Relaxed surfaces of Cs3SbI (C2/m)

Miller indices refer to the conventional cell with roughly a = 12.6 Å, b = 6.4 Å, c = 14.9 Å, beta = 108.7°. A slab's termination, or an adsorbate's site, needn't be the most stable one. Unless it was free, the lattice is the bulk crystal's, which may come from another functional.

A (001) slab with CO added as an adsorbate (CCs6I2OSb2), relaxed in r2SCAN+rVV10 with the first 7 atoms held:
12
Lattice="6.2815 0 0 3.1407 6.162 0 0 0 26.3178" pbc="T T F"
Cs 3.141 1.945 7.01
I 3.141 5.794 6.957
Cs 6.281 4.628 9.585
Cs 6.281 0.232 10.681
Sb 3.141 2.484 10.779
Sb 3.141 0.667 13.039
Cs 6.281 2.918 13.137
Cs 3.141 4.676 14.257
I 6.282 3.6 16.799
Cs 3.142 1.279 16.864
C 3.141 4.567 18.109
O 3.14 5.695 18.223

A (001) slab with CO added as an adsorbate (CCs6I2OSb2), relaxed in r2SCAN+rVV10 with the first 7 atoms held:
12
Lattice="6.2815 0 0 3.1407 6.162 0 0 0 26.3178" pbc="T T F"
Cs 3.141 1.945 7.01
I 3.141 5.794 6.957
Cs 6.281 4.628 9.585
Cs 6.281 0.232 10.681
Sb 3.141 2.484 10.779
Sb 3.141 0.667 13.039
Cs 6.281 2.918 13.137
Cs 3.14 4.696 14.282
Cs 3.141 1.156 16.78
I 6.281 3.485 16.871
C 3.137 5.496 17.745
O 3.146 5.377 18.868
